Relaxed crystal structures

Mg4HgS5 (R3m), relaxed in HSE06:
{"group": "R3m", "cell": {"a": 4.046, "c": 49.406}, "sites": [["Mg", "3a", 0, 0, 0], ["Mg", "3a", 0, 0, 0.197], ["Mg", "3a", 0, 0, 0.3989], ["Mg", "3a", 0, 0, 0.7979], ["Hg", "3a", 0, 0, 0.5972], ["S", "3a", 0, 0, 0.1473], ["S", "3a", 0, 0, 0.3493], ["S", "3a", 0, 0, 0.5457], ["S", "3a", 0, 0, 0.7483], ["S", "3a", 0, 0, 0.9504]]}

Mg4HgS5 (Cmc21), relaxed in HSE06:
{"group": "Cmc2_1", "cell": {"a": 20.27, "b": 7.019, "c": 6.551}, "sites": [["Hg", "4a", 0, 0.3265, 0], ["Mg", "8b", 0.2014, 0.3343, 0.0003], ["Mg", "8b", 0.398, 0.3325, -0.0003], ["S", "4a", 0, 0.3227, 0.3917], ["S", "8b", 0.2004, 0.3357, 0.3766], ["S", "8b", 0.3953, 0.3389, 0.3741]]}

Mg3In2S6 (R3), relaxed in HSE06:
{"group": "R3", "cell": {"a": 7.006, "c": 19.37}, "sites": [["Mg", "9b", 0.0031, 0.322, 0], ["In", "3a", 0, 0, 0.1633], ["In", "3a", 0, 0, 0.5016], ["S", "3a", 0, 0, 0.2934], ["S", "3a", 0, 0, 0.63], ["S", "3a", 0, 0, 0.962], ["S", "9b", 0.0058, 0.336, 0.4611]]}

Mg3In2S6 (C2/m), relaxed in HSE06:
{"group": "C2/m", "cell": {"a": 6.498, "b": 11.254, "c": 6.433, "beta": 109.64}, "sites": [["S", "4i", 0.2648, 0, 0.7367], ["S", "8j", 0.2368, 0.3234, 0.7447], ["Mg", "2d", 0, 0.5, 0.5], ["In", "4g", 0, 0.332, 0], ["Mg", "4h", 0, 0.1642, 0.5]]}

Mg3In2S6 (R3), relaxed in PBEsol:
{"group": "R3", "cell": {"a": 6.952, "c": 19.182}, "sites": [["Mg", "9b", 0.0024, 0.3206, 0], ["In", "3a", 0, 0, 0.1628], ["In", "3a", 0, 0, 0.5003], ["S", "3a", 0, 0, 0.2941], ["S", "3a", 0, 0, 0.63], ["S", "3a", 0, 0, 0.9584], ["S", "9b", 0.0153, 0.346, 0.462]]}

Mg3In2S6 (C2/m), relaxed in PBEsol:
{"group": "C2/m", "cell": {"a": 6.472, "b": 11.215, "c": 6.412, "beta": 109.54}, "sites": [["S", "4i", 0.2632, 0, 0.738], ["S", "8j", 0.2377, 0.3242, 0.7437], ["Mg", "2d", 0, 0.5, 0.5], ["In", "4g", 0, 0.332, 0], ["Mg", "4h", 0, 0.1639, 0.5]]}

CuMg2GaS4 (I-42m), relaxed in HSE06:
{"group": "I-42m", "cell": {"a": 5.526, "c": 10.917}, "sites": [["Cu", "2a", 0, 0, 0], ["Mg", "4d", 0, 0.5, 0.25], ["Ga", "2b", 0, 0, 0.5], ["S", "8i", 0.2439, 0.2439, 0.383]]}

MgZnS2 (P-4m2), relaxed in HSE06:
{"group": "P-4m2", "cell": {"a": 3.92, "c": 5.56}, "sites": [["Mg", "1a", 0, 0, 0], ["Zn", "1c", 0.5, 0.5, 0.5], ["S", "2g", 0, 0.5, 0.261]]}

MgZnS2 (Pna21), relaxed in HSE06:
{"group": "Pna2_1", "cell": {"a": 6.812, "b": 7.878, "c": 6.366}, "sites": [["Mg", "4a", 0.0867, 0.6238, 0], ["Zn", "4a", 0.0806, 0.1257, 0.0024], ["S", "4a", 0.0753, 0.1191, 0.3724], ["S", "4a", 0.0902, 0.6312, 0.3858]]}

AgMg2AlS4 (I-42m), relaxed in HSE06:
{"group": "I-42m", "cell": {"a": 5.728, "c": 10.764}, "sites": [["Ag", "2a", 0, 0, 0], ["Mg", "4d", 0, 0.5, 0.25], ["Al", "2b", 0, 0, 0.5], ["S", "8i", 0.2259, 0.2259, 0.3769]]}

AgMg2AlS4 (Pmn21), relaxed in HSE06:
{"group": "Pmn2_1", "cell": {"a": 8.076, "b": 6.785, "c": 6.469}, "sites": [["Ag", "2a", 0, 0.8388, 0], ["Mg", "4b", 0.252, 0.3266, -0.0023], ["Al", "2a", 0, 0.1781, 0.4975], ["S", "2a", 0, 0.8593, 0.3975], ["S", "2a", 0, 0.1926, 0.8459], ["S", "4b", 0.2283, 0.3311, 0.3767]]}
